Relaxed crystal structures

GdNpTe4 (Imm2), relaxed in r2SCAN:
{"group": "Imm2", "cell": {"a": 4.305, "b": 6.095, "c": 14.511}, "sites": [["Gd", "2a", 0, 0, 0], ["Np", "2a", 0, 0, 0.2798], ["Te", "2b", 0, 0.5, 0.3481], ["Te", "2b", 0, 0.5, 0.9342], ["Te", "4d", 0, 0.2523, 0.6418]]}

GdNpTe4 (P4mm), relaxed in r2SCAN:
{"group": "P4mm", "cell": {"a": 4.481, "c": 9.016}, "sites": [["Gd", "1a", 0, 0, 0.272], ["Np", "1b", 0.5, 0.5, 0.7291], ["Te", "1a", 0, 0, 0.6309], ["Te", "1b", 0.5, 0.5, 0.368], ["Te", "2c", 0.5, 0, 0.0025]]}

GdCrB4 (Pbam), relaxed in r2SCAN:
{"group": "Pbam", "cell": {"a": 5.974, "b": 11.537, "c": 3.484}, "sites": [["Gd", "4g", 0.1237, 0.1514, 0], ["Cr", "4g", 0.126, 0.4174, 0], ["B", "4h", 0.025, 0.6905, 0.5], ["B", "4h", 0.1125, 0.5463, 0.5], ["B", "4h", 0.1388, 0.9677, 0.5], ["B", "4h", 0.219, 0.8158, 0.5]]}
